Relaxed structures: Pm-3m NiAl(110) on Fm-3m Li2Te(110)

8 cells of NiAl(110) on 3 of Li2Te(110), with [1-10] along [1-1-2]; the film is strained by −1.7% and −1.7% in the plane and +1.1% along its normal. The learned potential PET-MAD placed the film on the substrate, for up to three pairs of terminations. DFT then relaxed up to 6 Å on each side of the interface, with the rest of the substrate held and the rest of the film rigid, and the same atoms of each slab alone.

The interface (48 Al, 48 Li, 48 Ni and 24 Te atoms), relaxed in r2SCAN+rVV10:
168
Lattice="4.5849 6.484 0 -9.1698 6.484 0 0 0 43.2" pbc="T T F"
Te -2.284 3.242 7.271
Te -6.869 9.726 7.271
Te -2.284 9.726 7.271
Li 0.009 1.809 7.444
Li -4.578 4.674 7.446
Li 0.007 4.674 7.446
Li -4.576 8.293 7.444
Li 0.009 8.293 7.444
Li -4.578 11.158 7.446
Li -2.291 1.647 9.549
Li -2.292 4.837 9.545
Li 2.293 4.837 9.545
Te -9.167 6.484 9.532
Te -4.582 6.484 9.532
Te 0.003 6.484 9.532
Li -6.876 8.131 9.549
Li -2.291 8.131 9.549
Li -2.292 11.321 9.545
Li 0 1.621 11.839
Te -2.292 3.242 11.839
Te 2.292 3.242 11.839
Li -4.585 4.863 11.839
Li 0 4.863 11.839
Li -4.585 8.105 11.839
Li 0 8.105 11.839
Te -2.292 9.726 11.839
Li -4.585 11.347 11.839
Te 0 0 14.132
Li -2.292 1.621 14.132
Li -6.877 4.863 14.132
Li -2.292 4.863 14.132
Li 2.292 4.863 14.132
Te -4.585 6.484 14.132
Te 0 6.484 14.132
Li -6.877 8.105 14.132
Li -2.292 8.105 14.132
Li 0 1.621 16.424
Te -2.292 3.242 16.424
Te 2.292 3.242 16.424
Li -4.585 4.863 16.424
Li 0 4.863 16.424
Li -4.585 8.105 16.424
Li 0 8.105 16.424
Te -2.292 9.726 16.424
Li -4.585 11.347 16.424
Te 0 0 18.716
Li -2.292 1.621 18.716
Li -6.877 4.863 18.716
Li -2.292 4.863 18.716
Li 2.292 4.863 18.716
Te -4.585 6.484 18.716
Te 0 6.484 18.716
Li -6.877 8.105 18.716
Li -2.292 8.105 18.716
Li -4.551 4.792 20.928
Li -0.046 4.78 20.88
Li -4.556 8.193 20.892
Li -0.049 8.178 20.927
Te -2.29 3.159 20.996
Te 2.284 3.244 20.992
Te -2.313 9.81 20.998
Li 0.022 1.618 21.054
Li -4.626 11.361 21.08
Te -4.463 6.502 23.067
Te -0.157 6.465 23.058
Li -2.279 4.786 23.218
Li -2.341 8.177 23.215
Li -6.453 8.307 23.347
Li 1.68 4.508 23.393
Te 0.003 0.027 23.456
Li -6.708 4.811 23.465
Li 2.099 8.138 23.458
Ni -1.152 5.727 25.604
Ni -3.493 7.242 25.599
Al 1.116 1.667 25.694
Al -1.186 3.279 25.682
Al -3.474 4.8 25.739
Al 3.404 4.823 25.689
Al -5.778 6.472 25.701
Al 1.133 6.496 25.691
Al -1.175 8.169 25.742
Al -3.463 9.691 25.679
Ni 1.153 4.036 25.845
Ni 3.411 7.294 25.756
Ni -5.804 8.935 25.83
Ni -3.473 12.157 25.756
Ni -3.435 2.434 25.867
Ni -1.213 10.534 25.869
Ni -0.034 2.437 27.744
Al -0.063 4.878 27.712
Ni -4.612 5.676 27.741
Ni 2.264 5.668 27.741
Al -2.325 6.484 27.656
Ni -6.914 7.3 27.742
Ni -0.036 7.291 27.739
Al -4.589 8.091 27.705
Ni -4.616 10.532 27.74
Al 2.262 3.241 27.815
Ni -2.33 4.036 27.833
Al 4.552 6.484 27.761
Al 2.273 8.101 27.777
Ni -2.323 8.932 27.831
Al -0.033 9.725 27.804
Al -2.339 11.35 27.778
Ni -1.189 5.66 29.748
Ni -3.464 7.308 29.746
Al 1.112 1.619 29.807
Al -1.176 3.234 29.814
Ni 1.107 4.054 29.802
Al -3.473 4.875 29.808
Al 3.405 4.863 29.806
Al -5.761 6.492 29.794
Al 1.109 6.474 29.794
Ni 3.407 7.288 29.799
Al -1.18 8.093 29.807
Ni -5.76 8.911 29.801
Ni 1.103 8.9 29.838
Al -3.477 9.733 29.813
Ni -1.171 10.552 29.839
Ni -3.475 12.162 29.8
Al 2.258 3.242 31.848
Al -0.035 4.863 31.848
Al -2.327 6.484 31.848
Al 4.55 6.484 31.848
Al -4.619 8.105 31.848
Al 2.258 8.105 31.848
Al -0.035 9.726 31.848
Al -2.327 11.347 31.848
Ni -0.034 2.431 31.856
Ni -2.326 4.052 31.856
Ni -4.619 5.673 31.856
Ni 2.259 5.673 31.856
Ni -6.911 7.294 31.856
Ni -0.034 7.294 31.856
Ni -2.326 8.915 31.856
Ni -4.619 10.536 31.856
Ni 1.112 4.053 33.845
Ni -1.181 5.674 33.845
Ni -3.473 7.295 33.845
Ni 3.404 7.295 33.845
Ni -5.766 8.916 33.845
Ni 1.112 8.916 33.845
Ni -1.181 10.537 33.845
Ni -3.473 12.158 33.845
Al 1.112 1.622 33.895
Al -1.181 3.243 33.895
Al -3.473 4.864 33.895
Al 3.404 4.864 33.895
Al -5.766 6.485 33.895
Al 1.112 6.485 33.895
Al -1.181 8.106 33.895
Al -3.473 9.727 33.895
Ni -0.031 2.436 35.836
Ni -2.324 4.057 35.836
Ni -4.616 5.678 35.836
Ni 2.261 5.678 35.836
Ni -6.909 7.299 35.836
Ni -0.031 7.299 35.836
Ni -2.324 8.92 35.836
Ni -4.616 10.541 35.836
Al 2.26 3.247 35.998
Al -0.032 4.868 35.998
Al -2.325 6.489 35.998
Al 4.552 6.489 35.998
Al -4.617 8.11 35.998
Al 2.26 8.11 35.998
Al -0.032 9.731 35.998
Al -2.325 11.352 35.998

The strained slab of Pm-3m NiAl(110) alone (48 Al and 48 Ni atoms), relaxed in r2SCAN+rVV10:
96
Lattice="4.5849 6.484 0 -9.1698 6.484 0 0 0 24" pbc="T T F"
Al 1.103 1.624 6.769
Al -1.189 3.245 6.769
Al -3.482 4.866 6.769
Al 3.396 4.866 6.769
Al -5.774 6.487 6.769
Al 1.103 6.487 6.769
Al -1.189 8.108 6.769
Al -3.482 9.729 6.769
Ni 1.103 4.055 7.002
Ni -1.189 5.676 7.002
Ni -3.482 7.297 7.002
Ni 3.396 7.297 7.002
Ni -5.774 8.918 7.002
Ni 1.103 8.918 7.002
Ni -1.189 10.539 7.002
Ni -3.482 12.16 7.002
Ni -0.043 2.434 8.933
Al 2.249 3.244 8.922
Ni -2.336 4.055 8.933
Al -0.043 4.865 8.922
Ni -4.628 5.676 8.933
Ni 2.249 5.676 8.933
Al -2.336 6.486 8.922
Al 4.542 6.486 8.922
Ni -6.921 7.297 8.933
Ni -0.043 7.297 8.933
Al -4.628 8.107 8.922
Al 2.249 8.107 8.922
Ni -2.336 8.918 8.933
Al -0.043 9.728 8.922
Ni -4.628 10.539 8.933
Al -2.336 11.349 8.922
Ni 1.103 4.054 10.949
Ni -1.19 5.675 10.949
Ni -3.482 7.296 10.949
Ni 3.395 7.296 10.949
Ni -5.775 8.917 10.949
Ni 1.103 8.917 10.949
Ni -1.19 10.538 10.949
Ni -3.482 12.159 10.949
Al 1.103 1.623 10.968
Al -1.19 3.244 10.968
Al -3.482 4.865 10.968
Al 3.395 4.865 10.968
Al -5.775 6.486 10.968
Al 1.103 6.486 10.968
Al -1.19 8.107 10.968
Al -3.482 9.728 10.968
Ni -0.043 2.433 13.02
Al 2.248 3.243 13.012
Ni -2.336 4.054 13.02
Al -0.044 4.864 13.012
Ni -4.628 5.675 13.02
Ni 2.249 5.675 13.02
Al -2.337 6.485 13.012
Al 4.541 6.485 13.012
Ni -6.921 7.296 13.02
Ni -0.043 7.296 13.02
Al -4.629 8.106 13.012
Al 2.248 8.106 13.012
Ni -2.336 8.917 13.02
Al -0.044 9.727 13.012
Ni -4.628 10.538 13.02
Al -2.337 11.348 13.012
Ni 1.102 4.055 15.009
Ni -1.19 5.676 15.009
Ni -3.483 7.297 15.009
Ni 3.395 7.297 15.009
Ni -5.775 8.918 15.009
Ni 1.102 8.918 15.009
Ni -1.19 10.539 15.009
Ni -3.483 12.16 15.009
Al 1.102 1.623 15.059
Al -1.19 3.244 15.059
Al -3.483 4.865 15.059
Al 3.395 4.865 15.059
Al -5.775 6.486 15.059
Al 1.102 6.486 15.059
Al -1.19 8.107 15.059
Al -3.483 9.728 15.059
Ni -0.041 2.437 17.001
Ni -2.333 4.058 17.001
Ni -4.626 5.679 17.001
Ni 2.252 5.679 17.001
Ni -6.918 7.3 17.001
Ni -0.041 7.3 17.001
Ni -2.333 8.921 17.001
Ni -4.626 10.542 17.001
Al 2.25 3.248 17.162
Al -0.042 4.869 17.162
Al -2.334 6.49 17.162
Al 4.543 6.49 17.162
Al -4.627 8.111 17.162
Al 2.25 8.111 17.162
Al -0.042 9.732 17.162
Al -2.334 11.353 17.162
